Relaxed structures: Cmcm Pd3Te2(110) on I4/mmm Cs2HgO2(101)

2 cells of Pd3Te2(110) on 3 of Cs2HgO2(101), with [1-12] along [1-3-1]; the film is strained by −1.5% and −4.5% in the plane and +4.2% along its normal. The learned potential PET-MAD placed the film on the substrate, for up to three pairs of terminations. DFT then relaxed up to 6 Å on each side of the interface, with the rest of the substrate held and the rest of the film rigid, and the same atoms of each slab alone.

The interface (30 Cs, 15 Hg, 30 O, 48 Pd and 32 Te atoms), relaxed in r2SCAN+rVV10:
155
Lattice="-6.5365 -7.6083 0 6.5365 -7.6083 0 0 0 50.4" pbc="T T F"
Cs 0.001 -14.709 7.244
Cs -2.178 -7.101 7.244
Cs 2.18 -7.101 7.244
O 0.005 -12.147 8.282
O -2.174 -4.539 8.282
O 2.184 -4.539 8.282
Hg -0.001 -10.217 8.552
Hg -2.18 -2.608 8.552
Hg 2.178 -2.608 8.552
O -4.364 -8.262 8.897
O -0.006 -8.262 8.897
O 4.351 -8.262 8.897
Cs -4.362 -5.48 10.064
Cs -0.004 -5.48 10.064
Cs 4.354 -5.48 10.064
Cs -2.181 -8.531 11.358
Cs 2.177 -8.531 11.358
Cs -0.002 -0.923 11.358
O 0 -13.373 12.253
O -2.179 -5.765 12.253
O 2.179 -5.765 12.253
Hg 0 -11.473 12.821
Hg -2.179 -3.864 12.821
Hg 2.179 -3.864 12.821
O -4.358 -9.572 13.389
O 0 -9.572 13.389
O 4.358 -9.572 13.389
Cs -4.358 -6.785 14.222
Cs 0 -6.785 14.222
Cs 4.358 -6.785 14.222
Cs -2.179 -9.8 15.595
Cs 2.179 -9.8 15.595
Cs 0 -2.192 15.595
O 0 -14.621 16.428
O -2.179 -7.013 16.428
O 2.179 -7.013 16.428
Hg 0 -12.721 16.996
Hg -2.179 -5.112 16.996
Hg 2.179 -5.112 16.996
O 0 -10.82 17.564
O -2.179 -3.212 17.564
O 2.179 -3.212 17.564
Cs -4.358 -8.033 18.397
Cs 0 -8.033 18.397
Cs 4.358 -8.033 18.397
Cs -2.179 -11.048 19.77
Cs 2.179 -11.048 19.77
Cs 0 -3.44 19.77
O -2.179 -8.261 20.603
O 2.179 -8.261 20.603
O 0 -0.652 20.603
Hg 0 -13.969 21.171
Hg -2.179 -6.36 21.171
Hg 2.179 -6.36 21.171
O -2.184 -4.462 21.681
O 2.229 -4.483 21.747
O -0.047 -12.095 21.752
Cs -4.373 -9.293 22.53
Cs 0.021 -9.309 22.537
Cs 4.342 -9.325 22.59
Cs 2.07 -12.312 23.947
Cs 0.059 -4.712 23.855
Cs -2.169 -12.431 24.049
O -2.141 -9.71 24.738
O -0.11 -1.891 24.834
O 2.261 -9.539 24.859
Hg -2.165 -7.743 25.016
O -2.189 -5.811 25.175
Hg 2.246 -7.69 25.478
Hg 6.384 -7.677 25.529
O 2.092 -5.777 26.099
O -0.056 -13.384 26.19
Cs 2.193 -2.73 26.571
Cs -2.079 -3.502 26.679
Cs -0.054 -10.238 26.779
Te 1.235 -13.4 27.972
Te 0.956 -5.885 27.997
Te 4.2 -7.873 28.525
Te -2.179 -7.85 28.737
Pd 3.217 -5.519 29.418
Pd -4.79 -7.896 29.461
Pd 1.707 -7.914 29.527
Pd 3.322 -10.113 29.681
Pd -0.568 -14.021 29.83
Pd -3.148 -10.1 29.755
Pd -3.194 -5.61 29.757
Pd 0.994 -3.924 29.937
Pd 0.995 -11.612 30.027
Pd -0.607 -1.534 30.3
Pd -0.5 -6.45 30.4
Pd -0.581 -9.254 30.49
Te -1.541 -11.777 30.812
Te -1.474 -3.984 30.832
Te 1.738 -9.593 31.717
Te -4.845 -9.548 31.68
Te 1.764 -5.77 31.885
Te -4.746 -5.791 31.966
Te 5.267 -7.642 32.562
Te -1.312 -7.703 32.71
Pd -2.354 -10.117 32.916
Pd 4.245 -10.059 32.992
Pd -2.341 -5.264 33.152
Pd 4.188 -5.283 33.252
Pd 2.711 -7.716 33.528
Pd -3.819 -7.737 33.61
Pd 1.839 -11.422 33.833
Pd 1.819 -3.82 33.806
Pd 0.307 -13.868 34.316
Pd 0.304 -9.046 34.316
Pd 0.307 -6.26 34.316
Pd 0.304 -1.437 34.316
Te -0.69 -11.457 34.675
Te -0.69 -3.849 34.675
Te -3.736 -9.552 35.628
Te 2.801 -9.552 35.628
Te -3.742 -5.753 35.629
Te 2.795 -5.753 35.629
Te -0.249 -7.652 36.584
Te 6.287 -7.652 36.584
Pd -1.245 -12.851 36.948
Pd -1.244 -10.063 36.941
Pd -1.245 -5.243 36.948
Pd -1.244 -2.454 36.941
Pd -2.761 -7.652 37.438
Pd 3.775 -7.652 37.438
Pd 2.881 -11.526 37.647
Pd 2.881 -3.917 37.647
Pd -5.099 -9.065 38.066
Pd 1.437 -9.065 38.066
Pd -5.122 -6.29 38.261
Pd 1.414 -6.29 38.261
Te 0.371 -11.468 38.642
Te 0.371 -3.86 38.642
Te -2.683 -9.649 39.319
Te 3.854 -9.649 39.319
Te -2.595 -5.798 39.573
Te 3.941 -5.798 39.573
Te -5.836 -7.889 40.445
Te 0.7 -7.889 40.445
Pd -0.204 -13.05 40.866
Pd -0.204 -5.441 40.866
Pd -0.237 -10.317 41.096
Pd -0.237 -2.709 41.096
Pd -1.831 -7.824 41.178
Pd 4.705 -7.824 41.178
Pd -2.579 -11.696 41.652
Pd -4.135 -6.415 41.669
Pd 2.402 -6.415 41.669
Pd -2.579 -4.088 41.652
Pd -4.148 -9.33 41.85
Pd 2.388 -9.33 41.85
Te 1.462 -11.749 42.634
Te 1.462 -4.141 42.634
Te -1.867 -9.614 43.149
Te 4.67 -9.614 43.149

The strained slab of Cmcm Pd3Te2(110) alone (48 Pd and 32 Te atoms), relaxed in r2SCAN+rVV10:
80
Lattice="-6.5365 -7.6083 0 6.5365 -7.6083 0 0 0 28.8" pbc="T T F"
Te 1.001 -13.379 6.912
Te 0.998 -5.771 6.913
Te -2.285 -7.903 7.41
Te 4.249 -7.903 7.407
Pd -3.275 -5.526 8.25
Pd 3.26 -5.525 8.247
Pd -3.236 -10.153 8.403
Pd 3.299 -10.154 8.401
Pd -4.795 -7.853 8.397
Pd 1.742 -7.853 8.4
Pd -0.621 -14.088 8.932
Pd 0.957 -11.569 8.857
Pd -0.619 -6.48 8.939
Pd 0.957 -3.958 8.857
Pd -0.631 -9.225 9.2
Pd -0.632 -1.615 9.198
Te -1.564 -11.689 9.591
Te -1.564 -4.078 9.591
Te -4.791 -9.57 10.469
Te 1.747 -9.571 10.469
Te -4.723 -5.797 10.715
Te 1.812 -5.798 10.713
Te -1.257 -7.643 11.391
Te 5.28 -7.642 11.389
Pd -2.307 -10.074 11.741
Pd 4.23 -10.073 11.741
Pd -2.324 -5.247 11.987
Pd 4.212 -5.248 11.988
Pd -3.766 -7.716 12.366
Pd 2.77 -7.716 12.364
Pd 1.843 -11.419 12.595
Pd 1.842 -3.811 12.593
Pd 0.342 -13.852 13.09
Pd 0.339 -9.029 13.09
Pd 0.342 -6.243 13.09
Pd 0.339 -1.421 13.09
Te -0.655 -11.44 13.45
Te -0.655 -3.832 13.45
Te -3.701 -9.536 14.402
Te 2.836 -9.535 14.402
Te -3.707 -5.736 14.403
Te 2.829 -5.736 14.403
Te -0.215 -7.635 15.359
Te 6.322 -7.635 15.359
Pd -1.21 -12.835 15.722
Pd -1.21 -10.046 15.716
Pd -1.21 -5.226 15.722
Pd -1.21 -2.438 15.716
Pd -2.727 -7.636 16.212
Pd 3.81 -7.636 16.212
Pd 2.915 -11.509 16.422
Pd 2.915 -3.901 16.422
Pd -5.065 -9.049 16.84
Pd 1.472 -9.048 16.84
Pd -5.088 -6.274 17.036
Pd 1.449 -6.274 17.036
Te 0.406 -11.451 17.416
Te 0.406 -3.843 17.416
Te -2.648 -9.632 18.094
Te 3.888 -9.632 18.094
Te -2.561 -5.781 18.347
Te 3.976 -5.781 18.347
Te -5.801 -7.872 19.22
Te 0.735 -7.872 19.22
Pd -0.17 -13.033 19.64
Pd -0.17 -5.425 19.64
Pd -0.203 -10.301 19.87
Pd -0.203 -2.692 19.87
Pd -1.797 -7.807 19.952
Pd 4.74 -7.807 19.952
Pd -2.544 -11.679 20.426
Pd -4.1 -6.398 20.443
Pd 2.436 -6.398 20.443
Pd -2.544 -4.071 20.426
Pd -4.114 -9.314 20.625
Pd 2.423 -9.314 20.625
Te 1.496 -11.733 21.408
Te 1.496 -4.125 21.408
Te -1.832 -9.597 21.923
Te 4.705 -9.597 21.923

The interface (30 Cs, 15 Hg, 30 O, 48 Pd and 32 Te atoms), relaxed in r2SCAN+rVV10:
155
Lattice="-6.5365 -7.6083 0 6.5365 -7.6083 0 0 0 50.4" pbc="T T F"
Cs 0.001 -14.709 7.36
Cs -2.178 -7.101 7.36
Cs 2.18 -7.101 7.36
O 0.005 -12.147 8.399
O -2.174 -4.539 8.399
O 2.184 -4.539 8.399
Hg -0.001 -10.217 8.668
Hg -2.18 -2.608 8.668
Hg 2.178 -2.608 8.668
O -4.364 -8.262 9.013
O -0.006 -8.262 9.013
O 4.351 -8.262 9.013
Cs -4.362 -5.48 10.18
Cs -0.004 -5.48 10.18
Cs 4.354 -5.48 10.18
Cs -2.181 -8.531 11.474
Cs 2.177 -8.531 11.474
Cs -0.002 -0.923 11.474
O 0 -13.373 12.369
O -2.179 -5.765 12.369
O 2.179 -5.765 12.369
Hg 0 -11.473 12.937
Hg -2.179 -3.864 12.937
Hg 2.179 -3.864 12.937
O -4.358 -9.572 13.505
O 0 -9.572 13.505
O 4.358 -9.572 13.505
Cs -4.358 -6.785 14.338
Cs 0 -6.785 14.338
Cs 4.358 -6.785 14.338
Cs -2.179 -9.8 15.711
Cs 2.179 -9.8 15.711
Cs 0 -2.192 15.711
O 0 -14.621 16.544
O -2.179 -7.013 16.544
O 2.179 -7.013 16.544
Hg 0 -12.721 17.112
Hg -2.179 -5.112 17.112
Hg 2.179 -5.112 17.112
O 0 -10.82 17.68
O -2.179 -3.212 17.68
O 2.179 -3.212 17.68
Cs -4.358 -8.033 18.514
Cs 0 -8.033 18.514
Cs 4.358 -8.033 18.514
Cs -2.179 -11.048 19.886
Cs 2.179 -11.048 19.886
Cs 0 -3.44 19.886
O -2.179 -8.261 20.72
O 2.179 -8.261 20.72
O 0 -0.652 20.72
Hg 0 -13.969 21.288
Hg -2.179 -6.36 21.288
Hg 2.179 -6.36 21.288
O -0.006 -12.079 21.818
O -2.22 -4.473 21.831
O 2.212 -4.475 21.835
Cs -4.35 -9.336 22.726
Cs -0.013 -9.263 22.671
Cs 4.367 -9.316 22.677
Cs 2.095 -12.364 23.99
Cs -2.095 -12.338 24.072
Cs -0.003 -4.785 24.069
O 2.192 -9.562 24.896
O -2.193 -9.633 25.048
O 0.014 -1.941 24.964
Hg 2.264 -7.625 25.328
Hg -2.283 -7.683 25.4
O -2.353 -5.745 25.603
O 2.311 -5.708 25.64
Hg -0.016 -0.183 25.761
O -0.064 -13.55 26.6
Cs 0.089 -10.293 26.721
Cs -2.332 -3.161 26.67
Cs 2.236 -3.223 26.901
Te -0.238 -6.255 28.499
Te -0.314 -13.785 28.619
Pd 5.3 -8.51 29.404
Pd -1.272 -11.531 29.549
Pd -1.26 -8.501 29.526
Pd 3.738 -6.22 29.611
Pd -1.204 -4.006 29.597
Pd -2.752 -6.229 29.658
Pd 3.015 -10.031 30.035
Pd -3.532 -10.025 30.122
Pd 1.427 -12.438 30.2
Pd -5.105 -7.589 30.163
Pd 1.425 -7.592 30.223
Pd 1.425 -4.85 30.273
Te 0.468 -10.01 30.676
Te 0.454 -2.388 30.655
Te 3.75 -8.082 31.641
Te -2.816 -8.05 31.676
Te -2.826 -4.375 31.668
Te 3.709 -4.399 31.704
Te 0.679 -13.844 32.505
Te 0.674 -6.238 32.529
Pd -0.352 -11.438 32.901
Pd -0.359 -8.64 32.922
Pd -0.353 -3.826 32.899
Pd -0.351 -1.036 32.91
Pd -1.832 -6.224 33.495
Pd 4.695 -6.241 33.492
Pd -2.774 -10.027 33.6
Pd 3.764 -10.031 33.593
Pd 2.278 -12.448 34.173
Pd -4.262 -7.626 34.173
Pd 2.275 -7.626 34.173
Pd 2.278 -4.84 34.173
Te 1.281 -10.037 34.532
Te 1.281 -2.429 34.532
Te -1.771 -11.941 35.486
Te -1.765 -8.132 35.485
Te 4.772 -8.132 35.485
Te -1.771 -4.332 35.486
Te -4.815 -6.232 36.441
Te 1.721 -6.232 36.441
Pd 0.726 -11.431 36.805
Pd 0.726 -8.643 36.798
Pd 0.726 -3.823 36.805
Pd 0.726 -1.034 36.798
Pd -0.791 -13.84 37.294
Pd -0.791 -6.232 37.294
Pd -1.628 -10.035 37.541
Pd -1.628 -2.427 37.541
Pd -3.115 -7.628 38.025
Pd 3.421 -7.628 38.025
Pd -3.112 -4.839 38.023
Pd 3.425 -4.839 38.023
Te -4.172 -10.038 38.523
Te 2.365 -10.038 38.523
Te -0.644 -11.896 39.292
Te -0.638 -8.174 39.293
Te 5.899 -8.174 39.293
Te -0.644 -4.288 39.292
Te -3.745 -6.229 40.309
Te 2.791 -6.229 40.309
Pd 1.81 -11.419 40.939
Pd -4.728 -8.646 40.921
Pd 1.809 -8.646 40.921
Pd 1.81 -3.811 40.939
Pd 0.221 -13.835 41.021
Pd 0.221 -6.227 41.021
Pd -0.59 -10.033 41.518
Pd -0.59 -2.425 41.518
Pd -2.099 -12.399 41.785
Pd -2.098 -7.661 41.79
Pd 4.439 -7.661 41.79
Pd -2.099 -4.791 41.785
Te -3.091 -10.028 42.579
Te 3.446 -10.028 42.579
Te 0.202 -12.084 43.045
Te 0.208 -7.983 43.042
Te 0.202 -4.475 43.045
Te 0.208 -0.375 43.042

The strained slab of Cmcm Pd3Te2(110) alone (48 Pd and 32 Te atoms), relaxed in r2SCAN+rVV10:
80
Lattice="-6.5365 -7.6083 0 6.5365 -7.6083 0 0 0 28" pbc="T T F"
Te -0.293 -13.852 6.765
Te -0.293 -6.243 6.765
Pd -1.281 -11.537 7.664
Pd -1.281 -8.558 7.664
Pd 5.256 -8.558 7.664
Pd -1.281 -3.928 7.664
Pd -2.753 -6.243 7.925
Pd 3.783 -6.243 7.925
Pd -3.571 -10.046 8.159
Pd 2.966 -10.046 8.159
Pd 1.392 -12.478 8.462
Pd -5.146 -7.616 8.465
Pd 1.391 -7.616 8.465
Pd 1.392 -4.869 8.462
Te 0.44 -10.047 8.825
Te 0.44 -2.439 8.825
Te -2.806 -8.133 9.818
Te 3.73 -8.133 9.818
Te -2.806 -4.35 9.817
Te 3.73 -4.35 9.817
Te 0.689 -13.847 10.726
Te 0.689 -6.239 10.726
Pd -0.331 -11.442 11.109
Pd -0.33 -8.646 11.106
Pd -0.33 -3.834 11.109
Pd -0.33 -1.038 11.106
Pd -1.846 -6.24 11.622
Pd 4.69 -6.24 11.622
Pd -2.738 -10.044 11.806
Pd 3.799 -10.044 11.806
Pd 2.311 -12.455 12.355
Pd -4.229 -7.632 12.356
Pd 2.308 -7.632 12.356
Pd 2.311 -4.846 12.355
Te 1.314 -10.043 12.715
Te 1.314 -2.435 12.715
Te -1.738 -11.947 13.669
Te -1.732 -8.139 13.667
Te 4.805 -8.138 13.667
Te -1.738 -4.339 13.669
Te -4.782 -6.238 14.624
Te 1.754 -6.238 14.624
Pd 0.759 -11.438 14.987
Pd 0.76 -8.649 14.981
Pd 0.759 -3.829 14.987
Pd 0.76 -1.041 14.981
Pd -0.758 -13.847 15.477
Pd -0.758 -6.239 15.477
Pd -1.595 -10.042 15.724
Pd -1.595 -2.433 15.724
Pd -3.082 -7.634 16.208
Pd 3.454 -7.634 16.208
Pd -3.079 -4.846 16.205
Pd 3.458 -4.846 16.205
Te -4.138 -10.044 16.706
Te 2.398 -10.044 16.706
Te -0.611 -11.903 17.474
Te -0.605 -8.181 17.475
Te 5.932 -8.181 17.475
Te -0.611 -4.294 17.474
Te -3.712 -6.236 18.492
Te 2.824 -6.236 18.492
Pd 1.843 -11.426 19.121
Pd -4.695 -8.652 19.104
Pd 1.842 -8.652 19.104
Pd 1.843 -3.817 19.121
Pd 0.254 -13.841 19.204
Pd 0.254 -6.233 19.204
Pd -0.557 -10.039 19.701
Pd -0.557 -2.431 19.701
Pd -2.066 -12.405 19.967
Pd -2.064 -7.667 19.972
Pd 4.472 -7.667 19.972
Pd -2.066 -4.797 19.967
Te -3.058 -10.034 20.762
Te 3.479 -10.034 20.762
Te 0.235 -12.09 21.227
Te 0.242 -7.989 21.224
Te 0.235 -4.482 21.227
Te 0.242 -0.381 21.224

The interface (30 Cs, 15 Hg, 30 O, 48 Pd and 32 Te atoms), relaxed in r2SCAN+rVV10:
155
Lattice="-6.5365 -7.6083 0 6.5365 -7.6083 0 0 0 50.4" pbc="T T F"
Cs 0.001 -14.709 6.864
Cs -2.178 -7.101 6.864
Cs 2.18 -7.101 6.864
O 0.005 -12.147 7.902
O -2.174 -4.539 7.902
O 2.184 -4.539 7.902
Hg -0.001 -10.217 8.171
Hg -2.18 -2.608 8.171
Hg 2.178 -2.608 8.171
O -4.364 -8.262 8.516
O -0.006 -8.262 8.516
O 4.351 -8.262 8.516
Cs -4.362 -5.48 9.683
Cs -0.004 -5.48 9.683
Cs 4.354 -5.48 9.683
Cs -2.181 -8.531 10.977
Cs 2.177 -8.531 10.977
Cs -0.002 -0.923 10.977
O 0 -13.373 11.872
O -2.179 -5.765 11.872
O 2.179 -5.765 11.872
Hg 0 -11.473 12.44
Hg -2.179 -3.864 12.44
Hg 2.179 -3.864 12.44
O -4.358 -9.572 13.008
O 0 -9.572 13.008
O 4.358 -9.572 13.008
Cs -4.358 -6.785 13.841
Cs 0 -6.785 13.841
Cs 4.358 -6.785 13.841
Cs -2.179 -9.8 15.214
Cs 2.179 -9.8 15.214
Cs 0 -2.192 15.214
O 0 -14.621 16.047
O -2.179 -7.013 16.047
O 2.179 -7.013 16.047
Hg 0 -12.721 16.615
Hg -2.179 -5.112 16.615
Hg 2.179 -5.112 16.615
O 0 -10.82 17.183
O -2.179 -3.212 17.183
O 2.179 -3.212 17.183
Cs -4.358 -8.033 18.017
Cs 0 -8.033 18.017
Cs 4.358 -8.033 18.017
Cs -2.179 -11.048 19.389
Cs 2.179 -11.048 19.389
Cs 0 -3.44 19.389
O -2.179 -8.261 20.223
O 2.179 -8.261 20.223
O 0 -0.652 20.223
Hg 0 -13.969 20.791
Hg -2.179 -6.36 20.791
Hg 2.179 -6.36 20.791
O -0.007 -12.076 21.311
O -2.181 -4.465 21.308
O 2.186 -4.468 21.309
Cs 4.359 -9.278 22.18
Cs -4.332 -9.321 22.276
Cs -0.023 -9.317 22.263
Cs 2.142 -12.408 23.488
Cs 0.041 -4.79 23.493
Cs -2.187 -12.344 23.656
O 2.125 -9.523 24.471
O 0.078 -1.94 24.503
O -2.195 -9.668 24.791
Hg -6.487 -7.625 24.976
Hg 2.137 -7.606 24.965
Hg -2.186 -7.713 25.062
O -2.178 -5.769 25.217
O 0.026 -13.322 25.335
O 2.142 -5.698 25.348
Cs -2.179 -3.066 25.887
Cs 0.175 -10.73 26.396
Cs 1.99 -3.137 26.497
Te -2.108 -12.476 29.045
Te -2.123 -8.943 29.049
Te 4.395 -8.895 29.098
Te -2.136 -4.9 29.075
Te -5.34 -6.9 29.553
Te 1.193 -6.91 29.551
Pd 0.17 -12.138 30.364
Pd 0.164 -9.277 30.364
Pd 0.163 -4.545 30.353
Pd 0.165 -1.655 30.355
Pd -1.3 -6.916 30.536
Pd 5.243 -6.88 30.553
Pd -2.198 -10.711 31.036
Pd -2.19 -3.103 31.036
Pd -3.716 -8.284 31.201
Pd 2.816 -8.269 31.234
Pd -3.713 -5.525 31.219
Pd 2.82 -5.513 31.183
Te 1.817 -10.704 31.828
Te 1.805 -3.098 31.816
Te -1.303 -12.626 32.826
Te -1.305 -8.783 32.825
Te 5.238 -8.778 32.829
Te -1.3 -5.022 32.821
Te -4.362 -6.903 33.576
Te 2.173 -6.896 33.577
Pd 1.145 -12.102 34.113
Pd 1.146 -9.307 34.115
Pd 1.144 -4.49 34.112
Pd 1.146 -1.702 34.113
Pd -0.372 -14.509 34.559
Pd -0.372 -6.901 34.559
Pd -1.21 -10.704 34.805
Pd -1.21 -3.096 34.805
Pd -2.728 -8.294 35.301
Pd 3.808 -8.294 35.301
Pd -2.725 -5.509 35.301
Pd 3.811 -5.509 35.301
Te -3.722 -10.706 35.66
Te 2.814 -10.706 35.66
Te -0.238 -12.61 36.614
Te -0.231 -8.801 36.612
Te -0.238 -5.001 36.614
Te -0.231 -1.193 36.612
Te -3.282 -6.901 37.569
Te 3.255 -6.901 37.569
Pd 2.259 -12.1 37.933
Pd -4.276 -9.311 37.926
Pd 2.26 -9.311 37.926
Pd 2.259 -4.492 37.933
Pd -5.781 -6.901 38.463
Pd 0.756 -6.901 38.463
Pd -0.116 -10.704 38.679
Pd -0.116 -3.096 38.679
Pd -1.61 -13.124 39.154
Pd -1.612 -8.288 39.151
Pd 4.925 -8.288 39.151
Pd -1.61 -5.515 39.154
Te -2.648 -10.705 39.549
Te -2.648 -3.097 39.549
Te 0.881 -12.58 40.484
Te 0.882 -8.829 40.485
Te 0.881 -4.972 40.484
Te 0.882 -1.221 40.485
Te -2.392 -6.9 41.424
Te 4.145 -6.9 41.424
Pd -3.318 -9.337 41.819
Pd 3.218 -9.337 41.819
Pd -3.32 -4.464 41.822
Pd 3.216 -4.464 41.822
Pd -4.91 -6.902 42.121
Pd 1.626 -6.902 42.121
Pd 0.837 -10.705 42.381
Pd 0.837 -3.097 42.381
Pd -0.659 -13.039 42.6
Pd -0.663 -8.377 42.598
Pd 5.873 -8.377 42.598
Pd -0.659 -5.431 42.6
Te -1.614 -10.708 43.498
Te -1.614 -3.1 43.498

The strained slab of Cmcm Pd3Te2(110) alone (48 Pd and 32 Te atoms), relaxed in r2SCAN+rVV10:
80
Lattice="-6.5365 -7.6083 0 6.5365 -7.6083 0 0 0 28" pbc="T T F"
Te -2.094 -12.415 6.768
Te -2.095 -8.986 6.769
Te 4.443 -8.986 6.769
Te -2.094 -4.807 6.768
Te -5.312 -6.897 7.282
Te 1.224 -6.897 7.281
Pd 0.18 -12.148 8.12
Pd 0.18 -9.252 8.12
Pd 0.18 -4.54 8.119
Pd 0.18 -1.644 8.121
Pd -1.283 -6.896 8.155
Pd 5.254 -6.896 8.155
Pd -2.16 -10.7 8.796
Pd -2.161 -3.091 8.795
Pd -3.672 -8.277 8.911
Pd 2.865 -8.277 8.91
Pd -3.672 -5.516 8.908
Pd 2.865 -5.516 8.906
Te 1.845 -10.7 9.557
Te 1.846 -3.093 9.557
Te -1.26 -12.622 10.557
Te -1.261 -8.77 10.555
Te 5.275 -8.77 10.555
Te -1.26 -5.014 10.557
Te -4.309 -6.891 11.288
Te 2.227 -6.89 11.288
Pd 1.194 -12.093 11.847
Pd 1.195 -9.297 11.841
Pd 1.194 -4.485 11.847
Pd 1.195 -1.689 11.841
Pd -0.318 -14.499 12.281
Pd -0.318 -6.891 12.281
Pd -1.156 -10.694 12.528
Pd -1.156 -3.086 12.528
Pd -2.674 -8.285 13.023
Pd 3.862 -8.285 13.023
Pd -2.671 -5.499 13.023
Pd 3.865 -5.499 13.023
Te -3.668 -10.696 13.383
Te 2.868 -10.696 13.383
Te -0.184 -12.6 14.336
Te -0.177 -8.791 14.335
Te -0.184 -4.991 14.336
Te -0.177 -1.183 14.335
Te -3.228 -6.891 15.291
Te 3.309 -6.891 15.291
Pd -4.222 -9.302 15.649
Pd 2.314 -9.302 15.649
Pd 2.313 -12.09 15.655
Pd 2.313 -4.482 15.655
Pd -5.727 -6.891 16.185
Pd 0.81 -6.891 16.185
Pd -0.062 -10.694 16.402
Pd -0.062 -3.086 16.402
Pd -1.556 -13.114 16.876
Pd -1.558 -8.278 16.873
Pd 4.979 -8.278 16.873
Pd -1.556 -5.505 16.876
Te -2.594 -10.695 17.271
Te -2.594 -3.087 17.271
Te 0.935 -12.57 18.207
Te 0.936 -8.819 18.207
Te 0.935 -4.962 18.207
Te 0.936 -1.211 18.207
Te -2.338 -6.89 19.146
Te 4.199 -6.89 19.146
Pd -3.264 -9.327 19.541
Pd 3.272 -9.327 19.541
Pd -3.266 -4.454 19.544
Pd 3.27 -4.454 19.544
Pd -4.856 -6.892 19.843
Pd 1.68 -6.892 19.843
Pd 0.891 -10.695 20.103
Pd 0.891 -3.087 20.103
Pd -0.605 -13.029 20.322
Pd -0.609 -8.367 20.32
Pd -0.605 -5.421 20.322
Pd -0.609 -0.759 20.32
Te -1.56 -10.698 21.22
Te -1.56 -3.09 21.22
